Relaxed surfaces of Ta7Mo2Ga3 (P42/mmc)

Miller indices refer to the conventional cell with roughly a = 5.1 Å, c = 15.2 Å. A slab's termination, or an adsorbate's site, needn't be the most stable one. Unless it was free, the lattice is the bulk crystal's, which may come from another functional.

A (102) slab (18 Ga, 12 Mo and 42 Ta atoms), relaxed in r2SCAN with the first 26 atoms held:
72
Lattice="5.1251 0 0 0 18.3751 0 0 0 27.3117" pbc="T T F"
Ta 2.563 12.692 11.355
Ga 2.563 15.516 11.704
Ta 2.563 18.34 12.053
Ta 1.285 2.792 12.414
Ta 3.84 2.792 12.414
Mo 0 7.333 12.378
Ga 0 11.976 12.412
Mo 0 16.52 12.378
Ta 2.563 5.614 12.767
Ga 2.563 8.44 13.122
Ta 2.563 11.268 13.474
Ta 0 0.305 13.83
Ga 0 4.899 13.83
Ta 0 9.493 13.83
Ta 1.282 14.087 13.83
Ta 3.843 14.087 13.83
Ta 2.563 16.906 14.186
Ga 2.563 1.359 14.538
Ta 2.563 4.185 14.893
Ta 1.285 7.006 15.246
Ta 3.84 7.006 15.246
Ga 0 16.198 15.249
Mo 0 2.466 15.282
Mo 0 11.653 15.282
Ta 2.563 9.833 15.608
Ga 2.563 12.657 15.957
Ga 2.563 0.125 7.593
Ta 2.563 3.056 7.88
Mo 0 0.782 8.315
Ta 1.332 5.617 8.328
Ta 3.793 5.617 8.328
Ga 0 14.837 8.436
Ta 2.563 8.564 8.538
Mo 0 10.073 8.469
Ga 2.563 11.385 8.829
Ta 2.563 14.249 9.163
Ta 0 3.107 9.434
Ga 0 7.706 9.642
Ta 0 12.333 9.594
Ta 1.28 16.956 9.618
Ta 3.845 16.956 9.618
Ta 2.563 1.456 9.906
Ga 2.563 4.198 10.379
Ta 2.563 7.041 10.609
Ga 0 0.692 11.035
Mo 0 5.313 11.01
Ta 1.276 9.86 10.953
Ta 3.849 9.86 10.953
Mo 0 14.415 11.108
Ta 2.563 15.438 16.364
Mo 0 4.466 16.638
Ga 0 9.096 16.599
Mo 0 13.756 16.575
Ta 1.278 18.299 16.714
Ta 3.847 18.299 16.714
Ta 2.563 2.742 17.047
Ga 2.563 5.628 17.288
Ga 0 2.079 18.009
Ta 2.563 8.439 17.965
Ta 1.274 11.217 17.974
Ta 3.851 11.217 17.974
Ta 0 15.808 18.106
Ta 0 6.712 18.257
Ta 2.563 13.89 18.525
Ga 2.563 16.78 18.854
Ta 2.563 1.228 19.13
Mo 0 18.092 19.184
Ta 1.335 4.145 19.319
Ta 3.79 4.145 19.319
Mo 0 8.965 19.27
Ga 0 13.291 19.263
Ta 2.563 6.614 19.804

A (116) slab (30 Ga, 20 Mo and 70 Ta atoms), relaxed in r2SCAN:
120
Lattice="7.248 0 0 0 26.5589 0 0 0 24.2732" pbc="T T F"
Ta 0.757 2.378 7.65
Ta 2.834 6.804 7.667
Ta 0.744 11.167 7.7
Ta 2.867 15.658 7.65
Ta 0.79 20.084 7.667
Ta 2.88 24.447 7.7
Ga 5.397 1.338 8.016
Ta 3.468 3.419 8.024
Ga 5.423 10.115 8.011
Ga 5.475 14.617 8.016
Ta 0.156 16.699 8.024
Ga 5.449 23.395 8.011
Ga 5.401 5.721 8.061
Mo 3.454 12.101 8.09
Ga 5.471 19 8.061
Mo 0.17 25.38 8.09
Mo 0.123 7.754 8.165
Mo 3.501 21.033 8.165
Ta 2.586 0.689 8.553
Ta 1.104 5.094 8.611
Ta 2.565 9.52 8.611
Ta 1.038 13.968 8.553
Ta 2.52 18.374 8.611
Ta 1.059 22.799 8.611
Ta 6.387 3.599 9.547
Ta 4.495 7.986 9.545
Ta 6.346 12.445 9.495
Ta 4.485 16.878 9.547
Ta 6.377 21.265 9.545
Ta 4.526 25.724 9.495
Ta 0.038 0.609 9.93
Mo 0.028 9.414 9.945
Ta 3.586 13.889 9.93
Mo 3.596 22.694 9.945
Mo 3.598 5.03 10.046
Mo 0.026 18.309 10.046
Ga 1.783 2.824 10.158
Ga 1.877 7.243 10.197
Ga 1.75 11.692 10.164
Ga 1.841 16.104 10.158
Ga 1.747 20.523 10.197
Ga 1.874 24.971 10.164
Ta 4.467 10.98 10.518
Ta 6.405 24.259 10.518
Ta 4.488 2.145 10.552
Ta 6.414 6.571 10.552
Ta 6.384 15.425 10.552
Ta 4.458 19.851 10.552
Ta 2.759 0.606 11.614
Ta 0.867 5.015 11.637
Ta 2.746 9.46 11.641
Ta 0.865 13.886 11.614
Ta 2.757 18.294 11.637
Ta 0.877 22.739 11.641
Mo 7.171 2.126 12.142
Ga 5.436 4.307 12.137
Mo 3.701 6.487 12.131
Ta 7.171 10.946 12.137
Ga 5.419 13.168 12.123
Mo 3.701 15.406 12.142
Ga 5.436 17.586 12.137
Mo 7.171 19.766 12.131
Ta 3.701 24.226 12.137
Ga 5.453 26.447 12.123
Ga 5.419 8.725 12.151
Ga 5.453 22.004 12.151
Ta 2.757 3.598 12.636
Ta 2.746 12.433 12.632
Ta 0.867 16.878 12.636
Ta 0.877 25.712 12.632
Ta 0.865 8.007 12.659
Ta 2.759 21.287 12.659
Ta 4.458 2.042 13.721
Ta 6.384 6.468 13.722
Ta 6.414 15.322 13.721
Ta 4.488 19.748 13.722
Ta 4.467 10.913 13.755
Ta 6.405 24.193 13.755
Ga 1.747 1.37 14.077
Ga 1.841 5.789 14.115
Ga 1.75 10.201 14.109
Ga 1.877 14.65 14.077
Ga 1.783 19.069 14.115
Ga 1.874 23.48 14.109
Mo 0.026 3.584 14.227
Mo 3.598 16.863 14.227
Ta 3.586 8.004 14.344
Mo 0.028 12.479 14.329
Ta 0.038 21.284 14.344
Mo 3.596 25.758 14.329
Ta 6.377 0.628 14.729
Ta 4.485 5.014 14.726
Ta 4.495 13.907 14.729
Ta 6.387 18.294 14.726
Ta 6.346 9.448 14.778
Ta 4.526 22.727 14.778
Ta 2.52 3.519 15.662
Ta 1.038 7.924 15.72
Ta 2.565 12.373 15.662
Ta 1.104 16.799 15.662
Ta 2.586 21.204 15.72
Ta 1.059 25.652 15.662
Mo 3.501 0.859 16.108
Mo 0.123 14.139 16.108
Ga 5.471 2.893 16.212
Ta 0.156 5.194 16.249
Mo 3.454 9.792 16.183
Ga 5.401 16.172 16.212
Ta 3.468 18.474 16.249
Mo 0.17 23.071 16.183
Ga 5.475 7.275 16.257
Ga 5.423 11.778 16.262
Ga 5.397 20.555 16.257
Ga 5.449 25.057 16.262
Ta 0.79 1.809 16.606
Ta 2.867 6.235 16.623
Ta 0.744 10.725 16.573
Ta 2.834 15.088 16.606
Ta 0.757 19.514 16.623
Ta 2.88 24.005 16.573

A (201) slab (30 Ga, 20 Mo and 70 Ta atoms), relaxed in r2SCAN with the first 48 atoms held:
120
Lattice="5.1251 0 0 0 30.9287 0 0 0 28.5983" pbc="T T F"
Ga 2.563 4.162 11.882
Ta 2.563 11.9 11.879
Ta 1.285 19.632 11.883
Ta 3.84 19.632 11.883
Ta 2.563 27.363 11.887
Mo 0 5.478 12.103
Ga 0 22.135 12.304
Mo 0 7.864 12.504
Ta 2.563 1.441 12.729
Ga 2.563 9.179 12.725
Ta 2.563 16.907 12.72
Ta 1.285 24.638 12.724
Ta 3.84 24.638 12.724
Ta 0 10.431 12.936
Ga 0 27.146 13.146
Mo 0 12.997 13.367
Ta 2.563 6.458 13.568
Ga 2.563 14.19 13.567
Ta 2.563 21.923 13.567
Ta 1.282 29.655 13.567
Ta 3.843 29.655 13.567
Mo 0 15.384 13.768
Ga 0 1.234 13.989
Ta 0 17.95 14.199
Ta 1.285 3.743 14.41
Ta 3.84 3.743 14.41
Ta 2.563 11.474 14.414
Ga 2.563 19.202 14.409
Ta 2.563 26.94 14.406
Mo 0 20.517 14.63
Ga 0 6.246 14.831
Mo 0 22.903 15.031
Ta 2.563 1.018 15.247
Ta 1.285 8.749 15.251
Ta 3.84 8.749 15.251
Ta 2.563 16.481 15.256
Ga 2.563 24.219 15.252
Ta 0 25.47 15.463
Ga 0 11.257 15.673
Mo 0 28.037 15.894
Ta 2.563 6.034 16.094
Ta 1.282 13.766 16.094
Ta 3.843 13.766 16.094
Ta 2.563 21.498 16.095
Ga 2.563 29.23 16.094
Mo 0 30.423 16.295
Ga 0 16.274 16.516
Ta 0 2.061 16.726
Ga 2.563 9.986 7.628
Ta 2.563 2.357 7.742
Mo 0 8.808 7.867
Ta 0 11.238 8.02
Ga 0 28.176 8.285
Ta 2.563 7.32 8.454
Ga 2.563 15.009 8.493
Mo 0 13.81 8.648
Ta 1.313 30.576 8.684
Ta 3.812 30.576 8.684
Ga 0 2.109 8.929
Mo 0 16.205 8.992
Ta 2.563 12.324 9.217
Ta 0 18.751 9.331
Ta 2.563 27.941 9.263
Ta 1.313 4.548 9.42
Ta 3.812 4.548 9.42
Ga 2.563 20.07 9.377
Ga 0 7.03 9.832
Mo 0 21.343 9.778
Ta 2.563 17.328 10.051
Ta 2.563 1.891 10.175
Ta 1.279 9.57 10.185
Ta 3.846 9.57 10.185
Mo 0 23.693 10.185
Ga 2.563 25.147 10.155
Ta 0 26.359 10.366
Ga 0 12.063 10.697
Ta 2.563 22.416 10.865
Mo 0 28.829 10.928
Ta 2.563 6.879 10.989
Ta 1.286 14.614 11.042
Ta 3.839 14.614 11.042
Ga 2.563 30.07 11.116
Mo 0 0.383 11.264
Ga 0 17.108 11.549
Ta 0 2.93 11.669
Ga 2.563 3.312 16.878
Ta 1.274 18.801 16.947
Ta 3.851 18.801 16.947
Ta 2.563 11.065 17.044
Ta 2.563 26.491 16.989
Mo 0 4.585 17.154
Ga 0 21.363 17.293
Mo 0 6.991 17.559
Ga 2.563 8.314 17.698
Ta 1.315 23.86 17.707
Ta 3.81 23.86 17.707
Ta 2.563 0.56 17.819
Ta 2.563 16.03 17.936
Ta 0 9.613 18.197
Mo 0 12.179 18.231
Ga 0 26.324 18.226
Mo 0 14.56 18.546
Ta 2.563 5.567 18.629
Ta 2.563 21.063 18.638
Ta 1.307 28.813 18.553
Ta 3.819 28.813 18.553
Ga 2.563 13.331 18.672
Ga 0 0.342 19.054
Ta 0 17.165 19.125
Mo 0 19.601 19.272
Ta 1.306 2.845 19.354
Ta 3.819 2.845 19.354
Ta 2.563 26.221 19.437
Ta 2.563 10.326 19.546
Ga 2.563 18.398 19.498
Ga 0 5.28 19.873
Ta 1.334 7.738 20.139
Ta 3.791 7.738 20.139
Ta 2.563 0.089 20.232
Ta 2.563 4.961 21.028

A (111) slab (18 Ga, 12 Mo and 42 Ta atoms), relaxed in r2SCAN with the first 31 atoms held:
72
Lattice="7.248 0 0 3.624 15.6752 0 0 0 26.0611" pbc="T T F"
Ta 2.721 3.482 10.976
Ta 6.345 11.321 10.97
Mo 3.624 15.177 10.958
Ga 5.436 8.637 11.266
Ta 7.248 2.034 11.56
Ta 4.53 5.952 11.56
Ta 8.154 13.79 11.559
Ga 9.06 11.106 11.853
Ta 2.721 0.585 12.144
Ta 2.721 8.421 12.15
Mo 7.248 4.566 12.162
Ga 5.436 13.581 12.441
Ta 4.527 3.065 12.733
Mo 7.248 6.92 12.721
Ta 4.527 10.901 12.739
Ga 5.436 0.38 13.029
Ta 2.718 5.534 13.322
Ta 7.248 9.452 13.323
Ta 9.966 13.371 13.323
Ga 1.812 2.85 13.616
Ta 0.903 0.165 13.912
Ta 4.527 8.004 13.907
Mo 7.248 11.985 13.924
Ga 5.436 5.324 14.204
Ta 6.345 2.644 14.502
Ta 2.721 10.483 14.496
Mo 7.248 14.339 14.484
Ga 1.812 7.799 14.792
Ta 3.624 1.196 15.086
Ta 8.154 5.115 15.086
Ta 4.53 12.952 15.085
Ta 5.907 4.447 7.67
Ta 8.589 6.996 8.236
Ta 3.833 2.721 8.289
Ga 5.413 11.964 8.536
Ta 6.499 1.815 8.621
Ta 5.986 9.27 8.69
Mo 3.572 5.209 8.888
Ga 9.004 14.472 9.066
Ta 8.08 4.099 9.155
Ta 8.267 11.844 9.302
Mo 3.677 7.653 9.393
Ga 1.796 1.233 9.597
Ta 6.41 6.422 9.667
Ta 3.581 10.223 9.834
Ta 6.156 14.253 9.818
Ga 5.484 3.745 10.246
Ta 8.072 8.896 10.251
Ta 4.624 1.058 10.373
Mo 3.568 12.782 10.407
Ga 1.776 6.189 10.791
Ga 5.467 10.27 15.292
Mo 3.648 3.708 15.645
Ta 6.448 7.635 15.679
Ta 9.879 15.361 15.683
Ga 9.015 12.684 15.803
Ta 1.064 2.175 16.237
Mo 3.581 6.111 16.251
Ta 8.111 10.02 16.389
Ga 5.462 15.183 16.485
Ta 6.21 4.617 16.82
Ta 3.643 8.681 16.788
Ta 6.424 12.4 16.903
Ga 5.475 1.98 16.987
Mo 3.693 11.291 17.207
Ta 8.355 7.061 17.352
Ta 8.038 14.624 17.422
Ga 1.751 4.445 17.544
Mo 3.439 13.665 17.669
Ta 6.012 9.607 17.907
Ga 5.45 6.911 18.07
Ta 8.59 11.954 18.38

A (103) slab (18 Ga, 12 Mo and 42 Ta atoms), relaxed in r2SCAN with the first 24 atoms held:
72
Lattice="5.1251 0 0 0 21.6559 0 0 0 24.8699" pbc="T T F"
Ga 2.563 3.522 11.062
Ga 0 7.129 11.059
Ga 2.563 10.74 11.06
Ga 0 14.35 11.062
Ga 2.563 17.957 11.059
Ga 0 21.568 11.06
Mo 0 11.592 11.919
Ta 0 4.416 11.963
Ta 2.563 6.226 11.962
Ta 2.563 13.44 11.957
Mo 0 18.896 12.006
Ta 2.563 20.658 11.962
Ta 1.285 1.699 12.863
Ta 3.84 1.699 12.863
Ta 1.282 8.92 12.865
Ta 3.843 8.92 12.865
Ta 1.285 16.141 12.867
Ta 3.84 16.141 12.867
Mo 0 20.6 13.724
Ta 2.563 4.401 13.773
Mo 0 6.249 13.811
Ta 2.563 11.615 13.768
Ta 0 13.425 13.767
Ta 2.563 18.838 13.768
Ga 0 3.419 7.641
Ga 2.563 7.303 7.645
Ga 0 17.84 7.638
Ga 2.563 0.101 7.679
Ga 0 10.648 7.677
Ga 2.563 14.536 7.671
Ta 2.563 2.792 8.33
Ta 2.563 10.009 8.328
Ta 2.563 17.244 8.331
Ta 0 7.983 8.383
Mo 0 15.161 8.407
Mo 0 0.797 8.464
Ta 1.284 5.335 9.223
Ta 3.841 5.335 9.223
Ta 1.282 12.567 9.242
Ta 3.843 12.567 9.242
Ta 1.285 19.792 9.246
Ta 3.84 19.792 9.246
Ta 2.563 0.906 10.222
Mo 0 2.5 10.154
Ta 2.563 8.141 10.201
Mo 0 9.752 10.225
Ta 2.563 15.349 10.213
Ta 0 16.979 10.188
Ga 0 3.478 14.588
Ga 2.563 7.129 14.599
Ga 0 10.696 14.581
Ga 2.563 14.352 14.609
Ga 0 17.92 14.586
Ga 2.563 21.575 14.612
Ta 2.563 9.757 15.71
Ta 0 0.827 15.804
Ta 2.563 2.551 15.787
Mo 0 8.039 15.807
Mo 0 15.28 15.833
Ta 2.563 17.012 15.761
Ta 1.283 5.284 16.297
Ta 3.842 5.284 16.297
Ta 1.285 12.497 16.329
Ta 3.84 12.497 16.329
Ta 1.291 19.714 16.308
Ta 3.834 19.714 16.308
Mo 0 2.884 17.181
Ta 2.563 7.696 17.238
Ta 0 9.999 17.222
Ta 2.563 14.895 17.23
Mo 0 17.186 17.152
Ta 2.563 0.419 17.268

A (101) slab (36 Ga, 24 Mo and 84 Ta atoms), relaxed in r2SCAN:
144
Lattice="5.1251 0 0 0 32.1774 0 0 0 29.4743" pbc="T T F"
Ta 1.294 31.414 7.777
Ta 3.831 31.414 7.777
Ta 2.563 12.376 7.933
Ta 2.563 28.811 7.925
Ga 2.563 25.752 8.134
Mo 0 8.376 8.208
Ga 2.563 9.671 8.165
Mo 0 24.466 8.222
Ga 0 1.67 8.28
Ga 0 17.762 8.419
Ta 2.563 22.975 8.64
Ta 2.563 6.922 8.654
Ta 0 26.884 8.739
Ta 0 10.849 8.75
Ta 1.313 4.011 9.201
Ta 3.812 4.011 9.201
Ta 1.32 20.083 9.205
Ta 3.805 20.083 9.205
Ta 2.563 1.308 9.293
Ta 2.563 17.474 9.363
Mo 0 29.329 9.454
Mo 0 13.213 9.655
Ga 2.563 14.479 9.842
Ga 0 6.386 9.963
Ga 0 22.458 9.955
Ga 2.563 30.529 10.048
Ta 2.563 27.705 10.227
Ta 2.563 11.66 10.279
Mo 0 15.624 10.301
Mo 0 31.738 10.266
Ta 1.277 24.895 10.638
Ta 3.848 24.895 10.638
Ta 1.275 8.815 10.666
Ta 3.85 8.815 10.666
Ta 0 2.009 11.099
Ta 2.563 6.026 11.068
Ta 0 18.058 11.113
Ta 2.563 22.106 11.06
Ga 0 27.32 11.513
Ga 2.563 3.209 11.56
Ga 0 11.211 11.57
Ga 2.563 19.256 11.562
Ta 2.563 16.454 11.806
Ta 2.563 0.416 11.876
Mo 0 4.464 11.912
Mo 0 20.556 11.922
Ta 1.286 13.662 12.3
Ta 3.839 13.662 12.3
Ta 1.285 29.725 12.351
Ta 3.84 29.725 12.351
Mo 0 6.793 12.739
Ta 2.563 10.86 12.737
Mo 0 22.86 12.736
Ta 2.563 26.939 12.725
Ga 2.563 8.032 13.108
Ga 0 16.047 13.14
Ga 2.563 24.11 13.099
Ga 0 32.144 13.098
Ta 2.563 5.253 13.523
Ta 0 9.203 13.536
Ta 2.563 21.306 13.513
Ta 0 25.288 13.509
Ta 1.289 2.383 13.929
Ta 3.836 2.383 13.929
Ta 1.286 18.464 13.939
Ta 3.839 18.464 13.939
Ta 2.563 15.663 14.306
Ta 2.563 31.712 14.293
Mo 0 11.67 14.392
Mo 0 27.742 14.354
Ga 0 4.779 14.737
Ga 2.563 12.848 14.713
Ga 0 20.868 14.737
Ga 2.563 28.887 14.761
Mo 0 13.993 15.12
Mo 0 30.066 15.083
Ta 2.563 10.024 15.181
Ta 2.563 26.073 15.169
Ta 1.289 7.175 15.545
Ta 3.836 7.175 15.545
Ta 1.286 23.272 15.535
Ta 3.839 23.272 15.535
Ta 0 0.355 15.939
Ta 2.563 4.306 15.951
Ta 0 16.448 15.965
Ta 2.563 20.43 15.962
Ga 0 25.689 16.334
Ga 2.563 1.526 16.367
Ga 0 9.591 16.376
Ga 2.563 17.625 16.376
Mo 0 2.766 16.735
Ta 2.563 14.797 16.749
Mo 0 18.876 16.738
Ta 2.563 30.876 16.737
Ta 1.285 12.01 17.123
Ta 3.84 12.01 17.123
Ta 1.286 28.074 17.174
Ta 3.839 28.074 17.174
Mo 0 5.095 17.562
Ta 2.563 9.142 17.599
Mo 0 21.18 17.552
Ta 2.563 25.282 17.668
Ga 2.563 6.349 17.914
Ga 2.563 22.48 17.913
Ga 0 30.524 17.904
Ga 0 14.416 17.961
Ta 2.563 3.532 18.406
Ta 0 7.549 18.375
Ta 2.563 19.629 18.414
Ta 0 23.677 18.361
Ta 1.275 0.744 18.809
Ta 3.85 0.744 18.809
Ta 1.277 16.841 18.836
Ta 3.848 16.841 18.836
Mo 0 9.998 19.208
Ta 2.563 14.031 19.248
Mo 0 26.112 19.173
Ta 2.563 30.076 19.195
Ga 2.563 11.207 19.426
Ga 0 3.172 19.511
Ga 0 19.278 19.519
Ga 2.563 27.257 19.633
Mo 0 28.523 19.819
Mo 0 12.407 20.02
Ta 2.563 24.261 20.111
Ta 2.563 8.25 20.182
Ta 1.313 5.547 20.274
Ta 3.812 5.547 20.274
Ta 1.32 21.653 20.27
Ta 3.805 21.653 20.27
Ta 0 14.852 20.736
Ta 0 30.887 20.724
Ta 2.563 2.637 20.821
Ta 2.563 18.76 20.834
Ga 0 23.974 21.055
Ga 0 7.888 21.194
Mo 0 1.182 21.267
Ga 2.563 15.984 21.34
Mo 0 17.269 21.252
Ga 2.563 32.065 21.31
Ta 2.563 12.924 21.549
Ta 2.563 29.359 21.541
Ta 1.294 10.321 21.697
Ta 3.831 10.321 21.697
